Relaxed structures from a DFT study of interstitial H at the Si core of the Frank partial of vacancy type in SiC (P63mc)

They can include metastable forms and reference structures, such as a clean host or a free molecule. Learned potentials proposed many of the starting structures, and made any amorphous part.

The defect in the perfect supercell (C384HSi384, charge -1), relaxed in r2SCAN:
769
Lattice="15.992 -20.1532 0 15.992 20.1532 0 0 0 12.3107" pbc="T T T"
C 15.992 -17.926 0.001
Si 17.81 -17.549 0
C 17.79 -15.676 0.001
Si 15.992 -15.085 0.001
C 10.661 -13.221 -0.001
C 21.322 -13.223 -0.001
Si 19.547 -12.585 -0.001
C 15.992 -8.178 -0.001
Si 7.108 -7.56 -0.001
Si 12.438 -7.553 -0.001
Si 17.77 -7.551 -0.001
Si 23.101 -7.557 -0.001
C 7.108 -5.665 0
C 12.438 -5.659 0
C 17.769 -5.657 0
C 23.101 -5.662 0
Si 5.33 -5.045 0
Si 10.66 -5.037 0
Si 15.992 -5.035 0
Si 21.324 -5.037 0
Si 26.655 -5.044 0
C 5.333 -3.155 0
C 10.661 -3.149 -0.001
C 15.993 -3.147 -0.001
C 21.325 -3.149 -0.001
Si 3.555 -2.536 -0.001
Si 8.883 -2.52 -0.001
Si 19.548 -2.518 -0.001
C 5.327 1.887 -0.001
Si 7.105 2.518 -0.001
Si 12.437 2.517 -0.001
Si 17.77 2.517 -0.001
Si 28.437 2.525 -0.001
C 7.105 4.414 0
C 12.437 4.411 0
C 17.769 4.41 0
C 23.101 4.413 0
C 28.435 4.425 0.001
Si 5.327 5.041 0
Si 10.659 5.035 0
Si 15.992 5.032 0
Si 21.324 5.035 0
Si 26.655 5.042 0
C 10.66 6.923 -0.001
C 15.992 6.919 -0.001
C 21.324 6.923 -0.001
Si 8.883 7.555 -0.001
Si 19.547 7.552 -0.001
C 15.993 11.949 -0.001
C 21.325 11.957 -0.001
Si 12.438 12.584 -0.001
Si 17.77 12.58 -0.001
C 12.438 14.478 0.001
C 17.77 14.472 0
Si 15.991 15.079 0.002
C 15.992 16.989 0
Si 14.173 17.567 -0.001
Si 13.319 -15.086 1.545
Si 18.665 -15.086 1.544
C 13.321 -13.204 1.538
C 18.661 -13.204 1.544
Si 11.546 -12.584 1.537
Si 16.883 -12.577 1.54
C 11.548 -10.691 1.537
C 16.882 -10.685 1.537
C 22.212 -10.699 1.537
Si 7.996 -10.078 1.537
Si 13.326 -10.068 1.537
Si 18.66 -10.068 1.538
C 7.997 -8.189 1.538
C 13.326 -8.181 1.538
C 18.659 -8.181 1.538
C 23.989 -8.189 1.538
Si 9.772 -7.555 1.538
Si 15.103 -7.55 1.538
Si 20.436 -7.553 1.538
Si 25.766 -7.561 1.538
C 9.772 -5.661 1.539
C 15.103 -5.657 1.539
C 20.435 -5.659 1.539
C 25.766 -5.667 1.539
Si 7.995 -5.04 1.539
Si 13.326 -5.035 1.539
Si 18.659 -5.035 1.538
Si 23.991 -5.039 1.538
C 2.679 -3.178 1.538
C 7.996 -3.151 1.538
C 23.991 -3.15 1.537
C 13.326 -3.148 1.538
C 18.659 -3.147 1.538
Si 6.219 -2.521 1.538
Si 11.549 -2.518 1.538
Si 16.882 -2.517 1.538
Si 22.215 -2.519 1.537
Si 27.543 -2.524 1.538
C 6.217 -0.626 1.536
C 11.549 -0.624 1.537
C 16.883 -0.624 1.537
C 22.216 -0.624 1.536
C 27.55 -0.627 1.538
Si 2.665 -0.001 1.532
Si 7.994 -0.001 1.536
Si 13.326 -0.001 1.537
Si 18.66 -0.001 1.537
Si 23.994 -0.001 1.536
Si 29.325 -0.002 1.538
C 2.655 1.892 1.53
C 7.994 1.888 1.538
C 13.326 1.886 1.538
C 18.659 1.887 1.537
C 23.992 1.888 1.537
C 29.331 1.892 1.533
Si 4.439 2.522 1.537
Si 9.771 2.518 1.538
Si 15.103 2.517 1.538
Si 20.437 2.517 1.538
Si 25.769 2.521 1.536
C 4.441 4.418 1.542
C 9.771 4.412 1.538
C 15.103 4.41 1.539
C 20.435 4.411 1.539
C 25.767 4.416 1.539
Si 7.994 5.037 1.539
Si 13.326 5.033 1.539
Si 18.658 5.034 1.538
Si 23.99 5.037 1.538
C 7.995 6.925 1.538
C 13.326 6.921 1.538
C 18.659 6.921 1.538
C 23.989 6.926 1.538
Si 16.881 7.55 1.538
Si 6.219 7.56 1.538
Si 11.549 7.553 1.538
Si 22.212 7.555 1.538
C 11.549 9.445 1.537
C 16.882 9.442 1.537
C 22.213 9.448 1.537
Si 7.997 10.075 1.537
Si 13.326 10.067 1.536
Si 18.658 10.068 1.538
C 13.325 11.953 1.538
C 18.659 11.954 1.539
Si 15.104 12.58 1.539
Si 20.437 12.586 1.538
C 15.102 14.47 1.542
C 20.439 14.477 1.54
Si 13.325 15.091 1.548
Si 18.664 15.092 1.537
Si 15.084 -17.549 1.575
C 15.093 -15.676 1.558
C 29.312 -3.18 1.55
C 0.909 -0.692 1.569
Si 16.902 17.567 1.575
C 15.991 -18.26 3.066
Si 17.767 -17.628 3.074
C 17.766 -15.728 3.075
Si 15.991 -15.085 3.087
C 10.662 -13.222 3.077
C 15.996 -13.203 3.082
C 21.323 -13.223 3.078
Si 14.215 -12.585 3.078
Si 19.547 -12.583 3.08
C 8.885 -10.7 3.076
C 14.216 -10.691 3.076
C 19.549 -10.691 3.078
Si 10.661 -10.073 3.076
Si 15.994 -10.067 3.077
Si 21.325 -10.072 3.076
C 10.661 -8.184 3.077
C 15.992 -8.18 3.077
C 21.324 -8.184 3.076
Si 7.108 -7.56 3.077
Si 12.438 -7.553 3.077
Si 17.77 -7.552 3.077
Si 23.101 -7.556 3.077
C 7.108 -5.665 3.078
C 12.437 -5.659 3.078
C 17.769 -5.658 3.078
C 23.101 -5.662 3.077
Si 5.331 -5.045 3.078
Si 10.66 -5.037 3.078
Si 15.992 -5.035 3.077
Si 21.325 -5.037 3.077
Si 26.653 -5.045 3.079
C 5.331 -3.154 3.078
C 26.654 -3.155 3.078
C 10.661 -3.149 3.077
C 15.993 -3.147 3.077
C 21.325 -3.149 3.076
Si 3.554 -2.524 3.077
Si 8.883 -2.52 3.077
Si 14.215 -2.518 3.077
Si 19.548 -2.518 3.076
Si 24.879 -2.521 3.076
C 3.553 -0.627 3.071
C 8.883 -0.625 3.075
C 14.216 -0.624 3.075
C 19.549 -0.624 3.075
C 24.882 -0.626 3.075
C 30.211 -0.635 3.072
Si -0.001 -0.001 3.074
Si 5.329 -0.001 3.074
Si 10.66 -0.001 3.076
Si 15.993 -0.001 3.076
Si 21.327 -0.001 3.075
Si 26.659 -0.002 3.075
C 5.327 1.889 3.076
C 10.66 1.887 3.076
C 15.993 1.886 3.076
C 21.326 1.887 3.076
C 26.658 1.888 3.075
Si 7.105 2.52 3.077
Si 12.437 2.517 3.077
Si 17.77 2.517 3.076
Si 23.103 2.517 3.076
Si 28.434 2.522 3.076
C 7.106 4.414 3.078
C 12.436 4.411 3.078
C 17.769 4.41 3.078
C 23.102 4.412 3.077
C 28.428 4.418 3.078
Si 5.33 5.041 3.079
Si 10.659 5.035 3.078
Si 15.992 5.033 3.077
Si 21.325 5.035 3.078
Si 26.653 5.041 3.079
C 10.661 6.923 3.077
C 15.992 6.92 3.077
C 21.324 6.923 3.077
Si 8.884 7.555 3.077
Si 14.215 7.551 3.077
Si 19.547 7.552 3.076
Si 24.877 7.558 3.077
C 8.884 9.449 3.076
C 14.216 9.444 3.075
C 19.548 9.445 3.076
Si 10.661 10.07 3.075
Si 15.995 10.066 3.076
Si 21.325 10.07 3.076
C 10.66 11.957 3.076
C 15.993 11.952 3.078
C 21.325 11.958 3.078
Si 12.438 12.584 3.079
Si 17.77 12.584 3.078
C 12.434 14.475 3.083
C 17.768 14.478 3.079
Si 15.985 15.09 3.084
C 15.985 16.973 3.089
Si 14.215 17.616 3.079
Si 15.105 -17.63 4.615
C 15.105 -15.733 4.619
Si 13.328 -15.11 4.616
Si 18.657 -15.109 4.617
C 13.328 -13.221 4.616
C 18.659 -13.219 4.617
Si 11.551 -12.592 4.616
Si 16.884 -12.581 4.618
C 11.551 -10.697 4.614
C 16.883 -10.688 4.616
C 22.212 -10.699 4.615
Si 7.996 -10.078 4.615
Si 13.327 -10.071 4.615
Si 18.66 -10.068 4.615
C 7.996 -8.189 4.616
C 13.327 -8.182 4.615
C 18.659 -8.181 4.616
C 23.988 -8.189 4.615
Si 9.772 -7.555 4.616
Si 15.103 -7.551 4.615
Si 20.436 -7.553 4.615
Si 25.766 -7.561 4.615
C 9.772 -5.661 4.617
C 15.103 -5.657 4.617
C 20.435 -5.659 4.616
C 25.764 -5.667 4.617
Si 7.995 -5.039 4.617
Si 13.326 -5.035 4.616
Si 18.659 -5.035 4.616
Si 23.989 -5.039 4.617
C 2.664 -3.155 4.615
C 7.995 -3.151 4.616
C 23.989 -3.151 4.615
C 29.318 -3.158 4.617
C 13.326 -3.148 4.616
C 18.659 -3.148 4.615
Si 6.218 -2.521 4.616
Si 11.549 -2.518 4.616
Si 16.882 -2.517 4.615
Si 22.214 -2.519 4.615
Si 27.543 -2.523 4.616
C 0.886 -0.627 4.611
C 6.216 -0.626 4.614
C 11.549 -0.624 4.614
C 16.883 -0.624 4.614
C 22.215 -0.625 4.614
C 27.546 -0.627 4.613
Si 2.661 0.001 4.609
Si 7.993 -0.001 4.615
Si 13.327 -0.001 4.615
Si 18.66 -0.001 4.614
Si 23.992 -0.001 4.614
Si 29.322 -0.003 4.614
C 2.663 1.891 4.613
C 7.993 1.887 4.615
C 13.326 1.887 4.615
C 18.659 1.887 4.615
C 23.992 1.887 4.615
C 29.322 1.888 4.614
Si 4.439 2.522 4.616
Si 9.771 2.518 4.615
Si 15.103 2.517 4.615
Si 20.437 2.517 4.615
Si 25.768 2.52 4.615
C 4.441 4.417 4.616
C 9.771 4.412 4.617
C 15.103 4.41 4.616
C 20.436 4.411 4.616
C 25.766 4.415 4.617
Si 7.995 5.037 4.617
Si 13.326 5.034 4.616
Si 18.659 5.034 4.616
Si 23.989 5.037 4.617
C 7.996 6.926 4.616
C 13.326 6.921 4.615
C 18.659 6.921 4.616
C 23.989 6.926 4.616
Si 6.22 7.56 4.616
Si 11.55 7.553 4.615
Si 16.881 7.55 4.615
Si 22.212 7.554 4.616
C 11.55 9.446 4.614
C 16.883 9.443 4.614
C 22.213 9.448 4.615
Si 7.997 10.075 4.615
Si 13.327 10.067 4.615
Si 18.659 10.069 4.614
C 13.326 11.954 4.617
C 18.659 11.957 4.616
Si 15.103 12.582 4.617
Si 20.434 12.591 4.616
C 15.101 14.473 4.622
C 20.434 14.485 4.617
Si 13.327 15.105 4.617
Si 18.657 15.108 4.617
Si 16.88 17.628 4.616
C 15.993 -18.264 6.154
Si 17.77 -17.63 6.154
C 17.768 -15.734 6.156
Si 15.993 -15.109 6.156
C 10.663 -13.225 6.154
C 15.994 -13.218 6.154
C 21.324 -13.224 6.155
Si 14.216 -12.589 6.154
Si 19.547 -12.591 6.154
C 8.886 -10.701 6.153
C 14.217 -10.694 6.153
C 19.548 -10.695 6.153
Si 10.663 -10.075 6.153
Si 15.993 -10.067 6.153
Si 21.325 -10.074 6.153
C 10.661 -8.186 6.154
C 15.992 -8.18 6.154
C 21.324 -8.186 6.154
Si 7.107 -7.559 6.154
Si 12.438 -7.553 6.154
Si 17.769 -7.551 6.154
Si 23.101 -7.557 6.154
C 7.106 -5.664 6.155
C 12.437 -5.659 6.155
C 17.769 -5.657 6.155
C 23.1 -5.663 6.155
Si 5.328 -5.041 6.155
Si 10.66 -5.037 6.155
Si 15.992 -5.035 6.155
Si 21.324 -5.037 6.155
Si 26.653 -5.043 6.155
C 5.329 -3.152 6.155
C 26.654 -3.154 6.154
C 10.661 -3.149 6.154
C 15.993 -3.147 6.154
C 21.325 -3.149 6.154
Si 3.552 -2.522 6.154
Si 8.883 -2.519 6.154
Si 14.215 -2.517 6.154
Si 19.548 -2.518 6.154
Si 24.879 -2.521 6.154
C 3.55 -0.625 6.152
C 8.883 -0.625 6.153
C 14.216 -0.624 6.153
C 19.549 -0.624 6.153
C 24.881 -0.626 6.153
C 30.21 -0.628 6.152
Si 0.001 -0.002 6.151
Si 5.327 -0.001 6.153
Si 10.66 -0.001 6.153
Si 15.993 -0.001 6.153
Si 21.327 -0.001 6.153
Si 26.659 -0.001 6.153
C 5.328 1.888 6.154
C 10.66 1.887 6.154
C 15.993 1.886 6.154
C 21.326 1.887 6.154
C 26.657 1.888 6.154
Si 7.105 2.518 6.154
Si 12.437 2.517 6.154
Si 17.77 2.517 6.154
Si 23.104 2.518 6.154
Si 28.434 2.518 6.154
C 7.105 4.413 6.155
C 12.437 4.411 6.155
C 17.769 4.41 6.155
C 23.101 4.412 6.155
C 28.432 4.415 6.156
Si 5.328 5.04 6.155
Si 10.66 5.035 6.155
Si 15.992 5.032 6.155
Si 21.324 5.035 6.155
Si 26.655 5.039 6.155
C 10.661 6.923 6.154
C 15.992 6.92 6.154
C 21.324 6.923 6.155
Si 8.884 7.556 6.154
Si 14.215 7.551 6.154
Si 19.547 7.552 6.154
Si 24.878 7.557 6.154
C 14.216 9.444 6.153
C 19.548 9.446 6.153
C 8.886 9.45 6.153
Si 10.663 10.072 6.153
Si 15.994 10.065 6.153
Si 21.324 10.072 6.154
C 10.662 11.96 6.154
C 15.994 11.952 6.154
C 21.323 11.961 6.154
Si 12.438 12.588 6.154
Si 17.769 12.587 6.154
C 12.437 14.483 6.156
C 17.767 14.482 6.156
Si 15.99 15.103 6.156
C 15.991 16.994 6.154
Si 14.215 17.628 6.154
Si 15.105 -17.629 7.694
C 15.105 -15.733 7.693
Si 13.328 -15.111 7.695
Si 18.657 -15.108 7.694
C 13.328 -13.221 7.693
C 18.658 -13.219 7.693
Si 11.551 -12.592 7.693
Si 16.884 -12.581 7.691
C 11.551 -10.697 7.692
C 16.883 -10.689 7.69
C 22.213 -10.699 7.692
Si 7.997 -10.078 7.691
Si 13.327 -10.071 7.691
Si 18.66 -10.068 7.691
C 7.997 -8.189 7.692
C 13.326 -8.182 7.692
C 18.659 -8.181 7.692
C 23.989 -8.189 7.693
Si 9.772 -7.556 7.692
Si 15.103 -7.55 7.693
Si 20.436 -7.553 7.693
Si 25.765 -7.561 7.693
C 9.772 -5.661 7.693
C 15.103 -5.657 7.694
C 20.435 -5.659 7.694
C 25.765 -5.667 7.694
Si 7.995 -5.039 7.694
Si 13.326 -5.035 7.694
Si 18.658 -5.035 7.694
Si 23.99 -5.039 7.693
C 2.664 -3.155 7.693
C 7.995 -3.151 7.693
C 23.99 -3.151 7.693
C 29.318 -3.157 7.691
C 13.326 -3.147 7.693
C 18.659 -3.147 7.693
Si 6.218 -2.521 7.693
Si 11.549 -2.518 7.693
Si 16.882 -2.517 7.693
Si 22.214 -2.519 7.693
Si 27.543 -2.522 7.692
C 0.886 -0.628 7.691
C 6.217 -0.625 7.691
C 11.549 -0.624 7.692
C 16.883 -0.624 7.692
C 22.215 -0.624 7.692
C 27.546 -0.627 7.692
Si 2.662 0.001 7.695
Si 7.994 -0.001 7.692
Si 13.326 -0.001 7.692
Si 18.66 -0.001 7.692
Si 23.993 -0.001 7.692
Si 29.321 -0.003 7.691
C 2.663 1.891 7.695
C 7.994 1.888 7.693
C 13.326 1.887 7.693
C 18.659 1.887 7.693
C 23.992 1.887 7.693
C 29.322 1.888 7.694
Si 4.439 2.521 7.693
Si 9.771 2.518 7.693
Si 15.103 2.517 7.693
Si 20.437 2.517 7.693
Si 25.768 2.52 7.693
C 4.44 4.417 7.695
C 9.771 4.412 7.694
C 15.103 4.41 7.694
C 20.435 4.411 7.694
C 25.766 4.415 7.694
Si 7.995 5.037 7.694
Si 13.326 5.034 7.694
Si 18.658 5.034 7.694
Si 23.99 5.037 7.693
C 7.996 6.925 7.693
C 13.326 6.921 7.693
C 18.658 6.921 7.693
C 23.989 6.925 7.693
Si 6.22 7.56 7.693
Si 11.55 7.553 7.693
Si 16.881 7.55 7.693
Si 22.212 7.555 7.693
C 11.55 9.446 7.692
C 16.882 9.443 7.692
C 22.213 9.448 7.691
Si 7.997 10.075 7.692
Si 13.327 10.068 7.692
Si 18.659 10.069 7.692
C 13.326 11.954 7.692
C 18.659 11.956 7.692
Si 15.103 12.582 7.691
Si 20.434 12.591 7.693
C 15.1 14.473 7.69
C 20.434 14.485 7.695
Si 13.327 15.105 7.695
Si 18.656 15.108 7.694
Si 16.88 17.628 7.691
C 15.991 -18.26 9.243
Si 17.767 -17.628 9.235
C 17.766 -15.727 9.237
Si 15.991 -15.085 9.223
C 10.662 -13.223 9.232
C 15.996 -13.203 9.227
C 21.323 -13.222 9.231
Si 14.215 -12.585 9.231
Si 19.547 -12.583 9.228
C 8.885 -10.7 9.23
C 14.216 -10.691 9.23
C 19.549 -10.691 9.228
Si 10.661 -10.073 9.23
Si 15.994 -10.067 9.23
Si 21.325 -10.072 9.23
C 10.661 -8.184 9.231
C 15.992 -8.18 9.231
C 21.324 -8.184 9.232
Si 7.108 -7.56 9.232
Si 12.438 -7.553 9.231
Si 17.77 -7.551 9.232
Si 23.101 -7.557 9.232
C 7.108 -5.665 9.232
C 12.437 -5.659 9.233
C 17.769 -5.658 9.233
C 23.101 -5.662 9.233
Si 5.331 -5.045 9.233
Si 10.66 -5.037 9.232
Si 15.992 -5.035 9.232
Si 21.325 -5.037 9.233
Si 26.653 -5.045 9.232
C 5.331 -3.155 9.232
C 26.654 -3.155 9.231
C 10.661 -3.149 9.232
C 15.993 -3.147 9.232
C 21.325 -3.149 9.232
Si 3.554 -2.524 9.231
Si 8.883 -2.52 9.232
Si 14.215 -2.518 9.232
Si 19.548 -2.518 9.232
Si 24.879 -2.521 9.231
C 3.554 -0.627 9.232
C 8.883 -0.625 9.231
C 14.216 -0.624 9.231
C 19.549 -0.624 9.231
C 24.882 -0.625 9.231
C 30.212 -0.635 9.231
Si -0.001 -0.001 9.229
Si 5.329 -0.001 9.23
Si 10.66 -0.001 9.231
Si 15.993 -0.001 9.231
Si 21.327 -0.001 9.231
Si 26.659 -0.002 9.23
C 5.327 1.889 9.232
C 10.66 1.887 9.232
C 15.993 1.886 9.232
C 21.326 1.887 9.232
C 26.658 1.888 9.232
Si 7.105 2.52 9.232
Si 12.437 2.517 9.232
Si 17.77 2.517 9.232
Si 23.103 2.517 9.232
Si 28.435 2.522 9.233
C 7.106 4.414 9.232
C 12.436 4.411 9.233
C 17.769 4.41 9.233
C 23.102 4.412 9.233
C 28.429 4.418 9.234
Si 5.33 5.041 9.232
Si 10.659 5.035 9.233
Si 15.992 5.033 9.233
Si 21.325 5.035 9.233
Si 26.653 5.041 9.233
C 10.66 6.923 9.232
C 15.992 6.92 9.232
C 21.324 6.923 9.232
Si 8.884 7.555 9.232
Si 14.215 7.551 9.232
Si 19.547 7.552 9.231
Si 24.877 7.558 9.231
C 8.884 9.449 9.231
C 14.216 9.444 9.231
C 19.548 9.445 9.23
Si 10.661 10.07 9.231
Si 15.994 10.066 9.231
Si 21.325 10.07 9.23
C 10.66 11.958 9.231
C 15.993 11.953 9.231
C 21.324 11.958 9.23
Si 12.438 12.585 9.23
Si 17.77 12.583 9.231
C 12.434 14.476 9.229
C 17.768 14.478 9.233
Si 15.985 15.09 9.227
C 15.985 16.973 9.22
Si 14.215 17.616 9.229
Si 15.084 -17.549 10.735
C 0.913 -0.693 10.728
Si 16.903 17.569 10.732
C 15.093 -15.676 10.754
Si 13.319 -15.086 10.767
Si 18.666 -15.086 10.768
C 13.321 -13.204 10.771
C 18.661 -13.204 10.765
Si 11.546 -12.584 10.771
Si 16.883 -12.576 10.768
C 11.548 -10.692 10.769
C 16.882 -10.685 10.769
C 22.211 -10.699 10.77
Si 7.996 -10.078 10.77
Si 13.326 -10.068 10.769
Si 18.66 -10.068 10.768
C 7.996 -8.189 10.771
C 13.326 -8.181 10.77
C 18.659 -8.18 10.77
C 23.989 -8.189 10.77
Si 9.772 -7.555 10.77
Si 15.103 -7.55 10.77
Si 20.436 -7.553 10.771
Si 25.766 -7.561 10.771
C 9.772 -5.661 10.771
C 15.103 -5.657 10.772
C 20.436 -5.659 10.772
C 25.766 -5.667 10.772
Si 7.995 -5.04 10.771
Si 13.326 -5.035 10.771
Si 18.659 -5.035 10.772
Si 23.99 -5.039 10.772
C 2.68 -3.179 10.771
C 7.995 -3.151 10.771
C 23.99 -3.15 10.771
C 29.313 -3.179 10.758
C 13.326 -3.148 10.771
C 18.659 -3.148 10.771
Si 6.219 -2.522 10.771
Si 11.549 -2.518 10.771
Si 16.882 -2.517 10.771
Si 22.215 -2.519 10.771
Si 27.543 -2.524 10.769
C 6.217 -0.626 10.769
C 11.549 -0.624 10.77
C 16.883 -0.624 10.77
C 22.216 -0.624 10.77
C 27.55 -0.627 10.767
Si 2.667 -0.001 10.771
Si 7.994 -0.001 10.77
Si 13.327 -0.001 10.77
Si 18.66 -0.001 10.77
Si 23.994 -0.001 10.77
Si 29.326 -0.001 10.767
C 2.655 1.893 10.778
C 7.994 1.887 10.771
C 13.326 1.887 10.771
C 18.659 1.887 10.77
C 23.992 1.888 10.771
C 29.332 1.892 10.775
Si 4.439 2.522 10.771
Si 9.771 2.518 10.771
Si 15.103 2.516 10.771
Si 20.437 2.517 10.771
Si 25.769 2.521 10.771
C 4.442 4.418 10.77
C 9.771 4.412 10.772
C 15.103 4.41 10.772
C 20.436 4.411 10.772
C 25.767 4.416 10.772
Si 7.994 5.037 10.772
Si 13.326 5.034 10.771
Si 18.659 5.033 10.772
Si 23.99 5.038 10.772
C 7.995 6.926 10.771
C 13.326 6.921 10.771
C 18.659 6.921 10.771
C 23.989 6.926 10.77
Si 6.219 7.56 10.771
Si 11.549 7.552 10.771
Si 16.881 7.55 10.77
Si 22.212 7.554 10.77
C 11.55 9.446 10.769
C 16.882 9.442 10.769
C 22.212 9.448 10.769
Si 7.996 10.075 10.77
Si 13.327 10.067 10.77
Si 18.658 10.067 10.769
C 13.326 11.954 10.771
C 18.659 11.954 10.77
Si 15.104 12.579 10.77
Si 20.437 12.586 10.771
C 15.103 14.471 10.772
C 20.44 14.476 10.771
Si 13.325 15.092 10.764
Si 18.665 15.091 10.774
H 15.997 -19.036 12.304
C 15.993 -13.199 12.309
Si 14.212 -12.577 12.309
C 8.885 -10.7 12.308
C 14.215 -10.686 12.308
C 19.547 -10.691 12.308
Si 10.66 -10.071 12.309
Si 15.993 -10.066 12.308
Si 21.324 -10.073 12.309
C 10.661 -8.184 12.309
C 21.324 -8.185 12.309
C 26.656 -3.154 12.309
Si 14.215 -2.518 12.309
Si 24.88 -2.521 12.309
C 30.172 -0.692 12.308
C 3.551 -0.634 12.307
C 8.883 -0.625 12.308
C 14.216 -0.624 12.309
C 19.549 -0.624 12.308
C 24.885 -0.625 12.308
Si 5.329 -0.003 12.308
Si 10.66 -0.001 12.309
Si 15.993 -0.001 12.308
Si 21.327 -0.001 12.309
Si 26.665 0.001 12.308
C 10.66 1.887 12.309
C 15.993 1.886 12.309
C 21.326 1.887 12.309
C 26.66 1.891 12.309
Si 23.104 2.518 12.309
Si 14.215 7.55 12.309
Si 24.876 7.558 12.309
C 8.885 9.45 12.308
C 14.216 9.443 12.309
C 19.547 9.445 12.308
Si 10.662 10.071 12.309
Si 15.993 10.062 12.308
Si 21.324 10.07 12.309
C 10.661 11.959 12.309
Si 15.997 19.628 12.302
